Relaxed structures: Fm-3m CaSe(100) on C2/m Ga2O3(100)

2 cells of CaSe(100) on 2 of Ga2O3(100), with [010] along [001]; the film is strained by +2.7% and −1.9% in the plane and +0.1% along its normal. The learned potential PET-MAD placed the film on the substrate, for up to three pairs of terminations. DFT then relaxed up to 6 Å on each side of the interface, with the rest of the substrate held and the rest of the film rigid, and the same atoms of each slab alone.

The interface (14 Ca, 32 Ga, 48 O and 14 Se atoms), relaxed in r2SCAN+rVV10:
108
Lattice="0 5.807 0 -6.0793 0 0 0 0 56" pbc="T T F"
O -4.562 1.219 6.706
O -1.522 1.219 6.706
O -4.56 4.522 6.725
O -1.52 4.522 6.725
Ga -3.042 5.777 6.983
Ga -0.002 5.777 6.983
Ga -4.56 2.866 7.584
Ga -1.52 2.866 7.584
O -3.04 2.854 8.646
O 0 2.854 8.646
O -3.04 5.8 8.874
O 0 5.8 8.874
Ga -4.559 5.769 9.888
Ga -1.52 5.769 9.888
Ga -3.042 2.958 10.594
Ga -0.002 2.958 10.594
O -4.561 4.153 10.729
O -1.522 4.153 10.729
O -4.561 1.573 10.799
O -1.521 1.573 10.799
O -3.04 2.749 12.618
O 0 2.749 12.618
O -3.04 0.141 12.706
O 0 0.141 12.706
Ga -4.559 1.353 12.786
Ga -1.52 1.353 12.786
Ga -3.04 4.341 13.594
Ga 0 4.341 13.594
O -4.559 4.299 14.632
O -1.52 4.299 14.632
O -4.559 1.485 14.716
O -1.52 1.485 14.716
Ga -3.04 1.442 15.755
Ga 0 1.442 15.755
Ga -4.559 4.431 16.563
Ga -1.52 4.431 16.563
O -3.04 5.643 16.643
O 0 5.643 16.643
O -3.04 3.035 16.731
O 0 3.035 16.731
O -4.559 1.599 18.647
O -1.52 1.599 18.647
O -4.559 4.206 18.559
O -1.52 4.206 18.559
Ga -3.04 2.811 18.727
Ga 0 2.811 18.727
Ga -4.559 5.799 19.535
Ga -1.52 5.799 19.535
O -3.04 5.756 20.574
O 0 5.756 20.574
O -3.04 2.943 20.658
O 0 2.943 20.658
Ga -4.559 2.9 21.696
Ga -1.52 2.9 21.696
Ga -3.04 0.081 22.504
Ga 0 0.081 22.504
O -4.559 1.293 22.584
O -1.52 1.293 22.584
O -4.559 4.492 22.672
O -1.52 4.492 22.672
O -3.041 5.671 24.497
O -0.001 5.658 24.492
O -3.04 3.089 24.559
O -0.001 3.078 24.577
Ga -4.561 4.28 24.683
Ga -1.52 4.28 24.683
Ga -3.04 1.482 25.414
Ga -0.001 1.455 25.417
O -4.559 1.435 26.428
O -1.522 1.435 26.428
O -4.559 4.383 26.634
O -1.521 4.382 26.634
Ga -3.04 4.371 27.688
Ga 0 4.37 27.686
Ga -4.559 1.459 28.329
Ga -1.52 1.462 28.329
O -0.001 0.261 28.409
O -3.041 2.663 28.388
O -3.039 0.15 28.713
O -6.079 2.776 28.696
Ca -6.065 2.95 31.449
Ca -3.025 5.778 31.444
Se -6.062 0.043 31.461
Se -3.022 2.877 31.45
Ca -6.062 0.019 34.403
Se -6.062 2.922 34.39
Ca -3.022 2.901 34.4
Se -3.022 5.805 34.389
Se -6.062 0.008 37.346
Ca -3.022 0.008 37.346
Ca -6.062 2.912 37.346
Se -3.022 2.912 37.346
Ca -6.062 0.008 40.309
Se -3.022 0.008 40.309
Se -6.062 2.912 40.309
Ca -3.022 2.912 40.309
Se -6.062 0.008 43.273
Ca -3.022 0.008 43.273
Ca -6.062 2.912 43.273
Se -3.022 2.912 43.273
Ca -6.056 0.009 46.249
Se -3.022 0.01 46.207
Se -6.062 2.914 46.207
Ca -3.017 2.913 46.249
Ca -3.018 0.011 49.097
Ca -6.058 2.914 49.097
Se -6.059 0.011 49.211
Se -3.019 2.915 49.211

The strained slab of Fm-3m CaSe(100) alone (14 Ca and 14 Se atoms), relaxed in r2SCAN+rVV10:
28
Lattice="0 5.807 0 -6.0793 0 0 0 0 32" pbc="T T F"
Se -6.06 0.014 7.097
Se -3.02 2.918 7.097
Ca -3.014 0.012 7.211
Ca -6.06 2.918 7.211
Ca -6.057 0.012 10.062
Se -3.021 0.013 10.101
Se -6.06 2.918 10.102
Ca -3.019 2.916 10.062
Se -6.061 0.012 13.037
Ca -3.021 0.012 13.037
Ca -6.061 2.916 13.037
Se -3.021 2.916 13.037
Ca -6.061 0.012 16.001
Se -3.021 0.012 16.001
Se -6.061 2.916 16.001
Ca -3.021 2.916 16.001
Se -6.061 0.012 18.964
Ca -3.021 0.012 18.964
Ca -6.061 2.916 18.964
Se -3.021 2.916 18.964
Ca -6.055 0.013 21.94
Se -3.021 0.014 21.898
Se -6.061 2.918 21.898
Ca -3.016 2.917 21.94
Ca -3.017 0.015 24.789
Ca -6.057 2.918 24.789
Se -6.058 0.015 24.903
Se -3.019 2.919 24.903
